Relaxed crystal structures

KBiMgCl6 (P-31c), relaxed in r2SCAN+rVV10:
{"group": "P-31c", "cell": {"a": 6.797, "c": 13.089}, "sites": [["K", "2b", 0, 0, 0], ["Bi", "2c", "1/3", "2/3", 0.25], ["Mg", "2d", "2/3", "1/3", 0.25], ["Cl", "12i", 0.0233, 0.3799, 0.6373]]}

Tl2Mg3Cl8 (C2/m), relaxed in r2SCAN+rVV10:
{"group": "C2/m", "cell": {"a": 15.275, "b": 7.413, "c": 6.427, "beta": 106.9}, "sites": [["Tl", "4i", 0.266, 0, 0.836], ["Mg", "2a", 0, 0, 0], ["Mg", "4h", 0, 0.2594, 0.5], ["Cl", "4i", 0.0942, 0, 0.3963], ["Cl", "4i", 0.3968, 0, 0.5525], ["Cl", "8j", 0.0921, 0.2343, 0.8878]]}

Tl2Mg3Cl8 (R-3m), relaxed in r2SCAN+rVV10:
{"group": "R-3m", "cell": {"a": 7.375, "c": 22.12}, "sites": [["Tl", "6c", 0, 0, 0.1618], ["Mg", "9e", 0.5, 0, 0], ["Cl", "6c", 0, 0, 0.3974], ["Cl", "18h", 0.8257, 0.1743, 0.0617]]}

MgCd5P2Cl6 (P-3m1), relaxed in r2SCAN+rVV10:
{"group": "P-3m1", "cell": {"a": 7.522, "c": 7.109}, "sites": [["Mg", "1a", 0, 0, 0], ["Cd", "2d", "1/3", "2/3", 0.0035], ["Cd", "3f", 0.5, 0, 0.5], ["P", "2d", "1/3", "2/3", 0.348], ["Cl", "6i", 0.1641, 0.8359, 0.8072]]}
